Relaxed structures from a DFT study of COH adsorbed on Mo/N-terminated β-Mo2N(001)

They can include metastable forms and reference structures, such as a clean host or a free molecule. Learned potentials proposed many of the starting structures, and made any amorphous part.

A slab (CHMo72N36O), relaxed in rev-vdW-DF2 with the first 72 atoms held:
111
Lattice="12.0037 0 0 -3.0009 9.0027 0 0 0 25" pbc="T T F"
Mo 1.511 1.5 6
Mo 7.512 1.5 6
Mo -1.49 4.501 6
Mo 4.511 4.501 6
Mo 1.51 7.502 6
Mo 7.512 7.502 6
N 0.01 0 6.094
N 6.012 0 6.094
N 3.011 3.001 6.094
N 9.013 3.001 6.094
N 0.01 6.002 6.094
N 6.012 6.002 6.094
Mo 4.511 1.5 6.189
Mo 10.513 1.5 6.189
Mo 1.511 4.501 6.189
Mo 7.512 4.501 6.189
Mo -1.49 7.502 6.189
Mo 4.511 7.502 6.189
Mo 3.011 0 7.997
Mo 9.013 0 7.997
Mo 0.01 3.001 7.997
Mo 6.012 3.001 7.997
Mo 3.011 6.002 7.997
Mo 9.013 6.002 7.997
N 1.511 1.5 8.091
N 7.512 1.5 8.091
N -1.49 4.501 8.091
N 4.511 4.501 8.091
N 1.51 7.502 8.091
N 7.512 7.502 8.091
Mo 0.01 0 8.185
Mo 6.012 0 8.185
Mo 3.011 3.001 8.185
Mo 9.013 3.001 8.185
Mo 0.01 6.002 8.185
Mo 6.012 6.002 8.185
Mo 4.511 1.5 9.993
Mo 10.513 1.5 9.993
Mo 1.511 4.501 9.993
Mo 7.512 4.501 9.993
Mo -1.49 7.502 9.993
Mo 4.511 7.502 9.993
N 3.011 0 10.088
N 9.013 0 10.088
N 0.01 3.001 10.088
N 6.012 3.001 10.088
N 3.011 6.002 10.088
N 9.013 6.002 10.088
Mo 1.511 1.5 10.182
Mo 7.512 1.5 10.182
Mo -1.49 4.501 10.182
Mo 4.511 4.501 10.182
Mo 1.51 7.502 10.182
Mo 7.512 7.502 10.182
Mo 0.01 0 11.99
Mo 6.012 0 11.99
Mo 3.011 3.001 11.99
Mo 9.013 3.001 11.99
Mo 0.01 6.002 11.99
Mo 6.012 6.002 11.99
N 4.511 1.5 12.084
N 10.513 1.5 12.084
N 1.511 4.501 12.084
N 7.512 4.501 12.084
N -1.49 7.502 12.084
N 4.511 7.502 12.084
Mo 3.011 0 12.178
Mo 9.013 0 12.178
Mo 0.01 3.001 12.178
Mo 6.012 3.001 12.178
Mo 3.011 6.002 12.178
Mo 9.013 6.002 12.178
N 5.996 0.023 14.052
N 3.011 3.008 14.058
N 9.026 2.989 14.081
N 0.011 5.994 14.058
N 6 6.012 14.074
N -2.973 8.98 14.051
Mo 1.526 1.49 14.157
Mo 4.465 1.466 14.25
Mo 7.516 1.514 14.17
Mo 10.522 1.475 14.242
Mo -1.494 4.492 14.171
Mo 4.516 4.51 14.169
Mo 7.514 4.502 14.19
Mo -1.444 7.535 14.25
Mo 1.497 7.511 14.157
Mo 4.504 7.525 14.242
Mo 7.511 7.484 14.165
Mo 1.511 4.5 14.271
Mo 0.01 0.014 16.047
Mo 3.011 0 15.994
Mo 0.002 2.984 15.989
Mo 3.019 6.019 15.992
Mo 3.013 8.985 16.049
Mo 6.01 9.001 15.991
Mo 2.998 2.992 16.057
Mo 6.076 3.076 16.073
Mo 8.897 3.104 16.089
Mo 6.129 5.902 16.09
Mo 8.944 5.923 16.076
Mo 0.023 6.008 16.057
N 1.52 1.487 16.338
N 7.505 1.458 16.314
N -1.437 4.488 16.311
N 4.458 4.513 16.306
N 1.501 7.514 16.337
N 7.518 7.546 16.309
C 7.505 4.498 17.066
O 7.545 4.364 18.475
H 6.996 5.059 18.899

A slab (CHMo72N36O), relaxed in rev-vdW-DF2 with the first 72 atoms held:
111
Lattice="12.0037 0 0 -3.0009 9.0027 0 0 0 25" pbc="T T F"
Mo 1.511 1.5 6
Mo 7.512 1.5 6
Mo -1.49 4.501 6
Mo 4.511 4.501 6
Mo 1.51 7.502 6
Mo 7.512 7.502 6
N 0.01 0 6.094
N 6.012 0 6.094
N 3.011 3.001 6.094
N 9.013 3.001 6.094
N 0.01 6.002 6.094
N 6.012 6.002 6.094
Mo 4.511 1.5 6.188
Mo 10.513 1.5 6.188
Mo 1.511 4.501 6.188
Mo 7.512 4.501 6.188
Mo -1.49 7.502 6.188
Mo 4.511 7.502 6.188
Mo 3.011 0 7.997
Mo 9.013 0 7.997
Mo 0.01 3.001 7.997
Mo 6.012 3.001 7.997
Mo 3.011 6.002 7.997
Mo 9.013 6.002 7.997
N 1.511 1.5 8.091
N 7.512 1.5 8.091
N -1.49 4.501 8.091
N 4.511 4.501 8.091
N 1.51 7.502 8.091
N 7.512 7.502 8.091
Mo 0.01 0 8.185
Mo 6.012 0 8.185
Mo 3.011 3.001 8.185
Mo 9.013 3.001 8.185
Mo 0.01 6.002 8.185
Mo 6.012 6.002 8.185
Mo 4.511 1.5 9.993
Mo 10.513 1.5 9.993
Mo 1.511 4.501 9.993
Mo 7.512 4.501 9.993
Mo -1.49 7.502 9.993
Mo 4.511 7.502 9.993
N 3.011 0 10.088
N 9.013 0 10.088
N 0.01 3.001 10.088
N 6.012 3.001 10.088
N 3.011 6.002 10.088
N 9.013 6.002 10.088
Mo 1.511 1.5 10.182
Mo 7.512 1.5 10.182
Mo -1.49 4.501 10.182
Mo 4.511 4.501 10.182
Mo 1.51 7.502 10.182
Mo 7.512 7.502 10.182
Mo 0.01 0 11.99
Mo 6.012 0 11.99
Mo 3.011 3.001 11.99
Mo 9.013 3.001 11.99
Mo 0.01 6.002 11.99
Mo 6.012 6.002 11.99
N 4.511 1.5 12.084
N 10.513 1.5 12.084
N 1.511 4.501 12.084
N 7.512 4.501 12.084
N -1.49 7.502 12.084
N 4.511 7.502 12.084
Mo 3.011 0 12.178
Mo 9.013 0 12.178
Mo 0.01 3.001 12.178
Mo 6.012 3.001 12.178
Mo 3.011 6.002 12.178
Mo 9.013 6.002 12.178
N -0.003 0.013 14.07
N 3.03 2.979 14.056
N 8.999 3.03 14.055
N 0.026 5.991 14.065
N 6.013 6.011 14.059
N 3.013 8.999 14.059
Mo 1.518 1.476 14.164
Mo 7.498 1.513 14.155
Mo 10.502 1.528 14.242
Mo -1.48 4.508 14.175
Mo 1.516 4.47 14.243
Mo 4.526 4.491 14.159
Mo -1.479 7.512 14.18
Mo 1.496 7.506 14.164
Mo 7.504 7.519 14.169
Mo 4.546 1.521 14.261
Mo 7.461 4.465 14.256
Mo 4.514 7.505 14.269
Mo 9.02 0.007 15.992
Mo -0.003 3.002 15.996
Mo 6.008 2.997 15.99
Mo 2.999 5.978 15.989
Mo 6.031 0.003 16.057
Mo 3.005 3.017 16.05
Mo 9.006 2.973 16.05
Mo 5.982 5.989 16.057
Mo -0.064 6.129 16.076
Mo 9.048 6.054 16.072
Mo -2.857 8.929 16.076
Mo -0.072 8.911 16.094
N 7.503 1.51 16.342
N 1.519 1.551 16.316
N 4.515 4.486 16.344
N 10.512 4.459 16.319
N 1.575 7.498 16.307
N 7.455 7.519 16.305
C -1.566 7.414 16.978
O -2.248 6.852 18.177
H -1.657 6.198 18.609

A slab (CHMo72N36O), relaxed in rev-vdW-DF2 with the first 72 atoms held:
111
Lattice="12.0037 0 0 -3.0009 9.0027 0 0 0 25" pbc="T T F"
Mo 1.511 1.5 6
Mo 7.512 1.5 6
Mo -1.49 4.501 6
Mo 4.511 4.501 6
Mo 1.51 7.502 6
Mo 7.512 7.502 6
N 0.01 0 6.094
N 6.012 0 6.094
N 3.011 3.001 6.094
N 9.013 3.001 6.094
N 0.01 6.002 6.094
N 6.012 6.002 6.094
Mo 4.511 1.5 6.189
Mo 10.513 1.5 6.189
Mo 1.511 4.501 6.189
Mo 7.512 4.501 6.189
Mo -1.49 7.502 6.189
Mo 4.511 7.502 6.189
Mo 3.011 0 7.997
Mo 9.013 0 7.997
Mo 0.01 3.001 7.997
Mo 6.012 3.001 7.997
Mo 3.011 6.002 7.997
Mo 9.013 6.002 7.997
N 1.511 1.5 8.091
N 7.512 1.5 8.091
N -1.49 4.501 8.091
N 4.511 4.501 8.091
N 1.51 7.502 8.091
N 7.512 7.502 8.091
Mo 0.01 0 8.185
Mo 6.012 0 8.185
Mo 3.011 3.001 8.185
Mo 9.013 3.001 8.185
Mo 0.01 6.002 8.185
Mo 6.012 6.002 8.185
Mo 4.511 1.5 9.993
Mo 10.513 1.5 9.993
Mo 1.511 4.501 9.993
Mo 7.512 4.501 9.993
Mo -1.49 7.502 9.993
Mo 4.511 7.502 9.993
N 3.011 0 10.088
N 9.013 0 10.088
N 0.01 3.001 10.088
N 6.012 3.001 10.088
N 3.011 6.002 10.088
N 9.013 6.002 10.088
Mo 1.511 1.5 10.182
Mo 7.512 1.5 10.182
Mo -1.49 4.501 10.182
Mo 4.511 4.501 10.182
Mo 1.51 7.502 10.182
Mo 7.512 7.502 10.182
Mo 0.01 0 11.99
Mo 6.012 0 11.99
Mo 3.011 3.001 11.99
Mo 9.013 3.001 11.99
Mo 0.01 6.002 11.99
Mo 6.012 6.002 11.99
N 4.511 1.5 12.084
N 10.513 1.5 12.084
N 1.511 4.501 12.084
N 7.512 4.501 12.084
N -1.49 7.502 12.084
N 4.511 7.502 12.084
Mo 3.011 0 12.178
Mo 9.013 0 12.178
Mo 0.01 3.001 12.178
Mo 6.012 3.001 12.178
Mo 3.011 6.002 12.178
Mo 9.013 6.002 12.178
N -0.006 0.024 14.052
N 3.023 2.991 14.075
N 9.012 3.008 14.058
N -0.003 6.013 14.08
N 6.012 5.996 14.057
N 3.027 8.98 14.053
Mo 1.513 1.518 14.168
Mo 4.519 1.475 14.241
Mo 7.526 1.491 14.158
Mo 10.466 1.468 14.249
Mo -1.487 4.509 14.172
Mo 1.511 4.502 14.191
Mo 4.505 4.495 14.166
Mo -1.5 7.529 14.241
Mo 1.508 7.486 14.17
Mo 4.557 7.535 14.249
Mo 7.498 7.513 14.157
Mo 7.512 4.502 14.27
Mo 3.01 0.001 15.992
Mo 6.01 0.014 16.049
Mo 9.012 0 15.993
Mo 6.003 2.982 15.99
Mo 9.019 6.018 15.987
Mo -2.992 8.989 16.048
Mo 8.997 2.995 16.057
Mo 0.076 3.077 16.076
Mo 2.896 3.107 16.091
Mo 0.127 5.898 16.09
Mo 2.942 5.923 16.077
Mo 6.025 6.01 16.056
N 1.505 1.457 16.313
N 7.521 1.487 16.337
N 4.564 4.49 16.302
N 10.46 4.513 16.31
N 1.515 7.546 16.316
N 7.503 7.515 16.337
C 1.508 4.497 17.07
O 1.385 4.557 18.48
H 2.049 3.973 18.904
